Relaxed surfaces of NaCu3Se2 (C2/m)

Miller indices refer to the conventional cell with roughly a = 15.2 Å, b = 4.0 Å, c = 8.3 Å, beta = 118.1°. A slab's termination, or an adsorbate's site, needn't be the most stable one. Unless it was free, the lattice is the bulk crystal's, which may come from another functional.

A (001) slab (12 Cu, 4 Na and 8 Se atoms), relaxed in r2SCAN:
24
Lattice="3.9879 0 0 -1.9939 7.638 0 0 0 28.4517" pbc="T T F"
Na -0.001 5.375 7.975
Se 1.991 3.221 8.47
Se 1.995 7.188 9.161
Cu 1.996 1.1 9.583
Cu -0.003 3.118 9.899
Cu 1.994 5.024 10.282
Cu 0 6.584 11.041
Cu 0.003 0.799 11.254
Cu 1.99 2.838 11.508
Se -0.003 4.392 12.04
Se 1.998 0.789 12.686
Na 1.991 5.844 13.751
Na 0.003 1.794 14.701
Se -0.004 6.849 15.765
Se 1.997 3.246 16.412
Cu 0.004 4.8 16.944
Cu 1.991 6.839 17.198
Cu 1.994 1.054 17.411
Cu 0 2.614 18.17
Cu 1.997 4.52 18.553
Cu -0.002 6.538 18.868
Se -0.002 0.45 19.291
Se 0.003 4.417 19.982
Na 1.994 2.264 20.476

A (111) slab (24 Cu, 8 Na and 16 Se atoms), relaxed in r2SCAN with the first 20 atoms held:
48
Lattice="7.894 0 0 -3.077 8.8822 0 0 0 28.0007" pbc="T T F"
Cu 5.497 3.714 11.641
Na 3.172 8.641 11.718
Cu 3.42 5.22 11.993
Se 1.278 6.334 12.063
Se 3.539 2.549 12.727
Cu 1.397 3.662 12.797
Na 1.645 0.241 13.072
Cu -0.68 5.168 13.149
Se 5.185 6.404 13.336
Cu -0.875 2.57 13.832
Cu 4.685 4.173 14.168
Se 6.519 0.338 14.665
Cu 4.49 1.574 14.852
Na 2.165 6.501 14.929
Cu 2.413 3.081 15.204
Se 0.27 4.194 15.274
Se 2.532 0.409 15.938
Cu 0.39 1.523 16.008
Na 5.455 6.984 16.283
Cu 6.206 3.029 16.36
Cu 1.43 6.757 8.012
Se 0.494 4.654 8.157
Na 6.43 2.516 8.66
Se 2.382 8.664 8.803
Cu -1.031 6.277 8.876
Cu 4.057 7.029 9.197
Se 4.452 4.614 9.488
Cu 2.222 5.357 9.838
Na 2.389 2.257 9.881
Se -1.739 8.318 9.86
Cu 0.573 7.691 10.142
Cu -0.04 4.709 10.689
Cu 5.646 6.181 11.037
Se -0.355 2.428 11.455
Se 4.165 4.314 16.546
Cu 6.058 0.562 16.964
Cu 3.85 2.034 17.311
Cu 0.16 7.934 17.859
Na 1.42 4.486 18.12
Se 2.471 7.307 18.141
Cu 1.588 1.386 18.163
Se -0.642 2.129 18.512
Cu 4.57 8.596 18.803
Cu 4.841 0.465 19.124
Se -1.649 6.961 19.198
Na 5.274 4.227 19.341
Se 3.316 2.089 19.844
Cu -0.697 8.868 19.989

A (001) slab (18 Cu, 6 Na and 12 Se atoms), relaxed in r2SCAN with the first 14 atoms held:
36
Lattice="3.9879 0 0 -1.9939 7.638 0 0 0 35.8435" pbc="T T F"
Na 1.994 5.938 13.65
Na 0 1.7 14.802
Se 0 6.737 15.766
Se 1.994 3.137 16.531
Cu 0 4.641 16.898
Cu 1.994 6.734 17.161
Cu 1.994 0.923 17.496
Cu 0 2.493 18.347
Cu 1.994 4.321 18.682
Cu 0 6.414 18.945
Se 0 0.28 19.313
Se 0 4.318 20.077
Na 1.994 1.717 21.042
Na 1.994 5.117 22.194
Na -0.003 5.42 7.965
Se 1.99 3.267 8.445
Se 1.992 7.239 9.157
Cu 1.993 1.149 9.564
Cu -0.004 3.16 9.877
Cu 1.993 5.066 10.272
Cu -0.001 6.64 11.025
Cu 0 0.853 11.248
Cu 1.989 2.871 11.492
Se -0.003 4.436 12.007
Se 1.994 0.835 12.696
Se 0 2.582 23.148
Se 0.003 6.619 23.836
Cu 0.004 0.546 24.352
Cu 1.994 2.564 24.595
Cu 0.001 4.414 24.819
Cu 1.995 5.989 25.572
Cu 1.998 0.257 25.967
Cu 0.001 2.268 26.28
Se 1.996 3.816 26.687
Se 0.004 0.15 27.399
Na 0.003 5.635 27.879

A (111) slab (36 Cu, 12 Na and 24 Se atoms), relaxed in r2SCAN+rVV10:
72
Lattice="7.7092 0 0 -2.8018 8.7501 0 0 0 34.0738" pbc="T T F"
Se 0.516 4.689 8.085
Cu 1.365 6.807 8.138
Na 6.286 2.531 8.504
Cu -1.224 6.188 8.707
Se 4.854 0.058 8.956
Cu 3.786 7.166 9.22
Se 4.356 4.754 9.369
Na 2.528 2.173 9.566
Se -1.814 8.348 9.617
Cu 2.151 5.393 10.012
Cu 0.282 7.411 10.278
Cu -0.171 4.781 10.508
Cu 5.538 6.365 11.041
Se -0.342 2.464 11.275
Cu 5.382 3.847 11.471
Na 5.731 0.085 11.766
Cu 3.409 5.287 12.164
Se 1.256 6.403 12.185
Cu 1.409 3.795 12.309
Se 3.49 2.555 12.469
Na 1.506 0.309 12.77
Cu -0.67 5.137 13.049
Se 5.092 6.485 13.362
Cu -0.644 2.698 13.646
Cu 4.843 4.084 13.991
Cu 4.31 1.605 14.606
Se 6.455 0.575 14.686
Cu 2.45 3.348 14.67
Na 1.988 6.832 14.973
Se 0.331 4.271 15.206
Se 2.561 0.198 15.615
Cu 0.735 1.758 15.823
Cu 6.067 2.805 16.068
Na 5.489 6.855 16.18
Se 4.133 4.196 16.326
Cu 3.204 2.071 16.916
Cu 6.451 0.512 17.158
Se 2.72 7.137 17.747
Na 1.364 4.478 17.894
Cu 0.786 8.528 18.006
Cu 1.211 0.824 18.251
Se -0.616 2.385 18.459
Se -1.188 7.062 18.868
Na 4.865 4.501 19.101
Se 3.2 2.008 19.388
Cu 4.404 7.985 19.403
Cu 5.345 0.978 19.468
Cu 2.01 7.249 20.083
Cu -0.212 8.635 20.428
Se 1.761 4.848 20.712
Cu -0.186 6.196 21.025
Na 0.44 2.274 21.304
Se 6.165 0.028 21.605
Cu -2.265 7.538 21.764
Se 5.597 4.93 21.889
Cu 3.444 6.046 21.91
Na 3.924 2.498 22.308
Cu 1.472 7.486 22.602
Se 2.287 0.119 22.799
Cu 1.315 4.968 23.033
Cu -0.685 6.552 23.565
Cu -1.138 3.922 23.796
Cu 4.702 5.94 24.062
Na 7.127 0.41 24.508
Se 0.958 2.985 24.456
Se 2.498 6.579 24.705
Cu 3.068 4.168 24.854
Se 4.801 2.525 25.118
Cu 0.368 5.145 25.367
Na 3.369 0.052 25.57
Cu 5.488 4.526 25.936
Se -1.372 6.644 25.988

A (001) slab (12 Cu, 4 Na and 8 Se atoms), relaxed in r2SCAN+rVV10:
24
Lattice="3.9015 0 0 -1.9508 7.4583 0 0 0 28.4357" pbc="T T F"
Na 0 5.329 7.838
Se 1.951 3.212 8.326
Se 1.951 7.083 9.11
Cu 1.951 1.155 9.517
Cu 0 3.085 9.817
Cu 1.951 4.907 10.185
Cu 0 6.471 10.944
Cu 0 0.861 11.226
Cu 1.951 2.79 11.512
Se 0 4.304 11.992
Se 1.951 0.752 12.701
Na 1.951 5.758 13.691
Na 0 1.701 14.744
Se 0 6.706 15.735
Se 1.951 3.154 16.444
Cu 0 4.668 16.924
Cu 1.951 6.597 17.209
Cu 1.951 0.988 17.492
Cu 0 2.551 18.251
Cu 1.951 4.373 18.619
Cu 0 6.304 18.919
Se 0 0.375 19.325
Se 0 4.246 20.11
Na 1.951 2.129 20.597

A (310) slab (24 Cu, 8 Na and 16 Se atoms), relaxed in r2SCAN+rVV10 with the first 18 atoms held:
48
Lattice="8.3182 0 0 3.5116 8.8059 0 0 0 26.1634" pbc="T T F"
Se 3.97 4.65 11.252
Na 3.183 7.504 11.325
Se 6.625 1.335 11.59
Se 1.693 1.258 11.659
Na 8.647 3.895 11.923
Se 7.86 6.749 11.996
Cu 4.623 0.396 12.425
Cu 5.301 3.106 12.625
Cu 5.916 5.707 12.923
Cu 5.914 8.285 13.241
Cu 3.017 2.08 13.538
Cu 3.696 4.79 13.738
Na 7.99 1.291 14.24
Se 3.97 7.243 14.167
Se 6.625 3.928 14.505
Se 1.693 3.851 14.574
Na 8.647 6.488 14.839
Se 4.348 0.536 14.912
Cu 5.916 2.997 8.015
Se 3.84 2.063 8.118
Cu 7.525 8.326 8.095
Se 9.918 7.754 8.242
Cu 6.832 5.686 8.264
Na 2.911 5.015 8.379
Se 5.357 7.409 8.479
Na 8.655 1.028 8.748
Se 7.968 3.802 8.74
Cu 5.489 0.852 9.57
Cu 8.497 6.871 9.803
Cu 6.088 3.441 10.341
Cu 5.817 5.995 10.472
Cu 6.542 8.453 10.488
Cu 3.681 2.202 10.62
Cu 4.637 2.984 15.544
Cu 5.288 5.539 15.676
Cu 6.013 7.997 15.691
Cu 2.231 1.745 15.823
Cu 3.333 7.121 16.361
Cu 2.829 4.334 16.594
Se 8.669 1.384 17.423
Na 7.981 4.158 17.416
Se 6.473 6.583 17.684
Na 5.407 0.17 17.784
Se 10.231 6.237 17.921
Cu 4.997 8.306 17.899
Se 4.478 3.123 18.046
Cu 2.403 2.188 18.148
Cu 4.305 5.665 18.069

A (40-1) slab (18 Cu, 6 Na and 12 Se atoms), relaxed in r2SCAN+rVV10 with the first 12 atoms held:
36
Lattice="3.9015 0 0 1.9508 14.6818 0 0 0 24.9786" pbc="T T F"
Se 3.902 9.37 11.138
Se 3.902 1.346 11.338
Cu 1.951 2.814 11.364
Cu 3.902 4.482 11.62
Cu 1.951 11.254 11.723
Na 3.902 14.004 12.331
Na 1.951 7.733 12.648
Cu 3.902 10.483 13.255
Cu 3.902 2.573 13.359
Cu 1.951 4.241 13.615
Se 3.902 5.709 13.641
Se 1.951 12.367 13.841
Se 3.902 2.956 7.286
Se 1.951 8.806 7.275
Na 3.902 6.227 8.239
Cu 3.902 9.549 8.223
Cu 1.951 11.068 8.184
Cu 1.951 3.786 8.363
Na 1.951 0.786 8.598
Cu 3.902 2.93 9.633
Se 1.951 12.873 9.631
Cu 1.951 9.2 9.752
Cu 3.902 11.481 9.945
Se 1.951 5.203 10.28
Se 1.951 1.853 14.699
Cu 1.951 10.257 15.033
Cu 3.902 12.537 15.227
Cu 3.902 4.126 15.345
Se 3.902 8.864 15.348
Na 1.951 6.269 16.381
Cu 1.951 3.269 16.616
Na 3.902 0.828 16.739
Cu 3.902 10.669 16.795
Cu 1.951 12.188 16.756
Se 3.902 4.1 17.692
Se 3.902 12.932 17.704

A (111) slab (24 Cu, 8 Na and 16 Se atoms), relaxed in r2SCAN+rVV10 with the first 20 atoms held:
48
Lattice="7.7092 0 0 -2.8018 8.7501 0 0 0 27.2225" pbc="T T F"
Cu 4.504 1.617 11.317
Na 2.283 6.483 11.38
Cu 2.445 3.069 11.618
Se 0.369 4.252 11.739
Se 2.564 0.387 12.318
Cu 0.488 1.57 12.439
Cu 6.138 3.022 12.739
Na -2.152 6.906 12.677
Se 4.153 4.29 12.944
Cu 5.934 0.56 13.481
Cu 3.721 2.023 13.741
Se 2.7 7.043 14.279
Na 1.296 4.427 14.546
Cu 0.715 8.311 14.483
Cu 1.457 1.013 14.784
Se -0.618 2.196 14.905
Se -1.225 7.081 15.483
Cu 4.408 8.264 15.604
Na 4.57 4.851 15.842
Cu 5.151 0.966 15.905
Se 6.796 2.449 7.623
Cu 5.84 4.476 8.207
Na 3.291 8.357 8.223
Cu 0.77 3.962 8.346
Se 1.339 6.282 8.528
Cu 4.786 2.415 8.865
Cu 3.184 4.717 8.947
Se 2.569 2.415 9.212
Se 5.044 6.303 9.387
Na -0.523 8.367 9.358
Cu -0.477 5.434 9.932
Cu -0.746 2.699 10.179
Cu 4.926 4.177 10.693
Se 6.513 0.407 11.088
Se 3.142 2.176 16.134
Cu 1.927 7.156 16.53
Cu -0.11 8.634 17.044
Cu -0.38 5.899 17.29
Se 1.809 5.03 17.835
Na -0.333 2.966 17.864
Se 7.085 0.168 18.01
Cu 3.669 6.616 18.276
Cu 4.868 0.168 18.357
Se 5.514 5.051 18.694
Cu -1.627 7.371 18.876
Na 3.562 2.976 19
Cu 1.013 6.857 19.016
Se 2.859 0.134 19.599

A (11-2) slab (24 Cu, 8 Na and 16 Se atoms), relaxed in r2SCAN+rVV10 with the first 22 atoms held:
48
Lattice="7.7092 0 0 1.9457 9.8419 0 0 0 25.0956" pbc="T T F"
Cu 7.51 0.427 10.469
Se 3.171 1.595 10.607
Cu 6.223 8.893 10.564
Se 6.955 2.767 10.887
Na 7.372 5.711 11.106
Na 4.098 4.349 11.175
Se 4.514 7.293 11.394
Cu 5.246 1.168 11.717
Se 8.298 8.466 11.674
Cu 3.959 9.634 11.812
Cu 1.231 2.237 12.057
Cu 7.305 0.497 13.039
Cu 6.523 2.942 13.283
Cu 3.29 1.566 13.379
Se 2.184 4.11 13.422
Se 5.968 5.283 13.701
Na 6.385 8.227 13.921
Na 3.11 6.864 13.989
Se 3.527 9.808 14.209
Se 5.365 1.139 14.489
Cu 4.259 3.683 14.531
Cu 1.026 2.307 14.627
Se 6.053 8.868 7.778
Se 0.231 0.321 7.93
Cu 3.511 5.403 8.048
Cu 7.017 6.674 8.032
Cu 2.58 7.863 7.962
Se 5.627 4.729 8.195
Na 5.265 1.795 8.381
Na 1.108 3.009 8.638
Se 1.443 5.939 8.721
Cu 8.123 8.792 8.92
Cu 4.837 7.198 9.048
Cu 4.109 9.598 9.232
Cu 2.457 7.775 10.363
Cu 8.025 4.801 14.732
Cu 6.373 2.978 15.863
Cu 5.646 5.377 16.048
Cu 2.359 3.783 16.175
Se 1.33 6.637 16.374
Na 9.374 9.567 16.458
Na 3.271 0.939 16.715
Se 4.855 7.847 16.901
Cu 6.971 7.172 17.048
Cu 7.902 4.712 17.134
Cu 3.465 5.902 17.064
Se 0.597 2.413 17.166
Se 4.429 3.708 17.318

A (20-1) slab (12 Cu, 4 Na and 8 Se atoms), relaxed in r2SCAN+rVV10 with the first 10 atoms held:
24
Lattice="3.9015 0 0 1.9508 8.1485 0 0 0 27.5808" pbc="T T F"
Na 1.951 6.935 11.725
Se 1.951 1.041 11.768
Se 3.902 4.788 12.319
Cu 3.902 2.334 12.463
Cu 1.951 3.7 13.454
Cu 1.951 1.207 14.127
Cu 3.902 2.573 15.118
Se 3.902 0.118 15.262
Se 1.951 3.866 15.812
Na 3.902 6.12 15.856
Cu 3.902 4.15 7.927
Se 1.951 2.991 8.394
Se 3.902 6.856 8.431
Cu 1.951 5.496 8.575
Na 3.902 0.905 9.045
Cu 3.902 5.199 10.111
Cu 1.951 3.469 10.77
Cu 1.951 1.438 16.811
Cu 1.951 7.856 17.47
Na 3.902 4.002 18.535
Cu 3.902 7.559 19.006
Se 1.951 6.199 19.149
Se 1.951 1.916 19.187
Cu 3.902 0.757 19.654

A (31-3) slab (30 Cu, 10 Na and 20 Se atoms), relaxed in r2SCAN+rVV10 with the first 22 atoms held:
60
Lattice="9.4803 0 0 -0.8263 9.9983 0 0 0 25.7974" pbc="T T F"
Cu 2.675 0.119 11.141
Na 0.924 5.155 11.366
Cu 8.073 2.326 11.492
Se 0.46 8.096 11.527
Cu 0.032 0.19 11.629
Cu 5.304 2.32 11.916
Se 4.05 4.412 12.017
Cu 6.743 0.184 12.053
Na 3.586 7.353 12.179
Cu 2.661 2.39 12.403
Se 4.363 0.242 12.832
Se 8.045 4.352 12.965
Cu 0.267 2.204 13.394
Na 7.995 7.24 13.619
Cu 5.664 4.41 13.745
Se 8.358 0.182 13.78
Cu 7.104 2.274 13.882
Cu 2.896 4.405 14.169
Cu 4.335 2.269 14.305
Se 1.642 6.497 14.27
Na 1.178 9.438 14.431
Cu 0.252 4.475 14.656
Se 8.763 0.083 7.348
Cu 8.714 7.942 7.768
Na 8.815 3 7.977
Se 8.056 5.753 8.004
Cu 0.782 5.883 8.319
Se 3.374 0.034 8.524
Cu 6.326 8.755 8.464
Se 2.939 5.922 8.959
Cu 0.94 0.106 9.144
Cu 3.927 8.082 9.073
Na 3.513 2.996 9.193
Cu 1.454 7.999 9.363
Cu 7.982 0.639 9.671
Se 6.423 2.451 9.71
Cu 5.317 0.335 9.919
Cu 8.112 8.195 10.105
Na 6.443 5.256 10.36
Se 0.995 2.226 10.675
Se 5.795 8.08 10.659
Se 1.933 2.369 15.123
Se 5.787 6.512 15.138
Na 5.138 9.336 15.437
Cu 3.469 6.398 15.692
Cu 7.091 4.259 15.879
Se 5.985 2.144 16.087
Cu 4.426 3.955 16.127
Cu 0.648 6.594 16.434
Na 8.895 1.598 16.605
Cu 1.987 4.488 16.653
Cu 7.655 6.51 16.724
Se 8.642 8.671 16.838
Se 9.034 4.56 17.273
Cu 5.256 5.838 17.334
Cu 1.32 8.709 17.479
Na 3.593 1.595 17.821
Se 3.525 8.84 17.793
Cu 2.867 6.651 18.029
Se 3.645 4.511 18.449

A (100) slab (12 Cu, 4 Na and 8 Se atoms), relaxed in r2SCAN+rVV10 with the first 9 atoms held:
24
Lattice="3.9015 0 0 0 8.3182 0 0 0 27.4421" pbc="T T F"
Se 1.951 0.458 11.368
Se 0 4.348 12.442
Cu 1.951 2.402 12.763
Na 0 7.99 13.452
Cu 1.951 4.623 13.99
Cu 0 3.017 14.508
Se 1.951 1.693 15.143
Se 1.951 6.625 15.247
Cu 0 5.301 15.882
Cu 0 0.888 7.823
Se 0 6.839 7.883
Se 0 3.083 8.477
Cu 1.951 7.809 8.596
Cu 1.951 1.91 9.386
Na 1.951 5.042 9.804
Cu 0 0.024 10.074
Cu 0 2.591 10.891
Cu 1.951 3.698 16.441
Na 0 0.134 16.936
Cu 1.951 5.97 17.531
Se 0 4.058 18.082
Cu 0 6.334 18.972
Na 1.951 2.243 19.241
Se 1.951 7.701 19.237

A (31-1) slab (24 Cu, 8 Na and 16 Se atoms), relaxed in r2SCAN+rVV10 with the first 18 atoms held:
48
Lattice="8.3788 0 0 3.8635 8.336 0 0 0 26.379" pbc="T T F"
Cu 9.74 4.206 10.896
Cu 8.19 6.514 11.228
Se 3.748 4.428 11.442
Se 2.814 0.066 11.88
Cu 10.614 6.316 12.094
Cu 5.2 0.289 12.426
Se 8.028 4.591 12.593
Na 8.651 1.372 12.654
Cu 3.728 2.498 12.854
Cu 10.304 4.244 13.525
Na 5.382 5.369 13.725
Se 6.004 2.15 13.786
Cu 8.832 6.453 13.953
Cu 3.418 0.425 14.285
Se 11.219 6.675 14.499
Se 1.905 2.313 14.937
Cu 5.843 0.227 15.151
Cu 4.292 2.536 15.483
Na 7.216 0.423 7.642
Se 2.988 5.849 7.631
Se 4.745 1.974 7.974
Cu 2.487 1.995 8.147
Cu 7.747 8.13 8.093
Cu 9.54 4.46 8.32
Se 7.515 5.977 8.784
Cu 3.48 4.05 9.09
Se 8.91 2.368 9.212
Cu 9.817 6.669 9.375
Na 4.891 6.899 9.694
Cu 4.798 0.728 10.079
Na 6.42 3.515 10.237
Cu 2.669 2.057 10.602
Se 10.853 8.298 10.794
Se 7.043 6.779 15.585
Cu 2.984 4.684 15.777
Na 7.612 3.226 16.142
Cu 9.235 6.013 16.3
Na 4.627 8.178 16.685
Cu 4.215 0.072 17.004
Se 5.123 4.373 17.167
Cu 2.174 2.691 17.288
Se 6.518 0.764 17.594
Cu 4.492 2.281 18.059
Cu 3.166 4.746 18.232
Cu 10.149 6.947 18.286
Se 9.288 4.767 18.405
Se 2.665 0.893 18.748
Na 6.817 6.318 18.737

A (51-2) slab (30 Cu, 10 Na and 20 Se atoms), relaxed in r2SCAN+rVV10 with the first 24 atoms held:
60
Lattice="8.3788 0 0 2.9551 11.0158 0 0 0 26.6314" pbc="T T F"
Se 5.33 7.512 11.247
Cu 1.628 0.972 11.715
Se 8.494 2.967 11.818
Cu 6.133 9.678 12.037
Cu 9.408 5.573 12.079
Na 2.683 8.573 12.118
Na 5.952 4.436 12.199
Cu 7.606 7.437 12.239
Cu 2.502 3.332 12.281
Se 8.52 10.043 12.5
Cu 4.052 1.022 12.603
Se 3.306 5.498 13.071
Se 4.421 10.519 13.561
Cu 9.098 3.979 14.029
Se 7.586 5.974 14.132
Na 7.199 0.565 14.432
Cu 2.27 1.669 14.351
Cu 8.5 8.58 14.393
Na 5.044 7.444 14.513
Cu 9.972 6.339 14.594
Cu 6.697 10.444 14.552
Se 4.657 2.034 14.813
Cu 3.144 4.029 14.916
Se 2.397 8.505 15.384
Se 1.92 3.484 7.423
Cu 8.035 3.683 7.56
Na 4.605 2.225 7.758
Cu 1.056 1.501 8.283
Se 6.202 4.78 8.32
Se 7.537 10.314 8.386
Cu 9.511 5.196 8.847
Cu 5.753 9.159 9.565
Se 3.774 10.701 9.621
Cu 3.126 0.606 9.818
Na 3.808 5.55 9.819
Cu 1.896 2.997 9.945
Cu 7.157 6.522 9.875
Cu 7.67 3.991 9.957
Na 6.569 0.682 10.177
Se 9.523 7.055 10.169
Cu 8.079 9.006 10.273
Se 4.242 2.543 10.754
Se 8.909 2.458 15.878
Cu 8.026 7.011 16.358
Na 6.582 4.319 16.455
Se 6.583 8.962 16.462
Cu 5.481 1.011 16.674
Cu 2.876 2.004 16.687
Cu 1.646 4.395 16.813
Cu 8.949 9.495 16.756
Na 3.919 10.467 16.812
Se 3.953 5.316 17.01
Cu 1.974 6.858 17.066
Cu 6.595 10.821 17.785
Se 8.569 5.703 18.245
Se 6.949 0.221 18.312
Cu 3.716 3.501 18.348
Na 8.545 2.776 18.874
Cu 5.115 1.318 19.072
Se 2.852 1.517 19.208

A (10-1) slab (18 Cu, 6 Na and 12 Se atoms), relaxed in r2SCAN+rVV10 with the first 16 atoms held:
36
Lattice="3.9015 0 0 0 13.2233 0 0 0 28.2327" pbc="T T F"
Cu 1.951 12.386 11.703
Se 0 3.166 11.965
Se 0 10.872 12.128
Cu 1.951 1.652 12.39
Na 1.951 5.317 12.544
Cu 0 13.059 13.251
Se 0 7.236 13.727
Cu 1.951 11.382 14.034
Cu 0 9.675 14.199
Se 1.951 0.597 14.506
Cu 1.951 7.998 14.982
Na 0 2.517 15.688
Cu 0 6.182 15.843
Se 1.951 10.185 16.105
Se 1.951 4.668 16.267
Cu 0 8.671 16.529
Se 1.951 3.712 7.663
Na 0 1.59 7.876
Cu 0 4.948 7.924
Cu 1.951 5.749 9.182
Se 1.951 0.303 9.596
Se 0 6.999 9.726
Cu 1.951 2.886 9.994
Cu 0 4.711 10.333
Cu 0 0.996 10.829
Na 1.951 8.645 11.483
Na 0 12.412 16.75
Cu 1.951 6.837 17.403
Cu 1.951 3.123 17.9
Cu 0 4.948 18.238
Se 1.951 0.835 18.506
Se 0 7.53 18.636
Cu 0 2.085 19.051
Cu 1.951 2.886 20.308
Na 1.951 6.243 20.356
Se 0 4.121 20.57
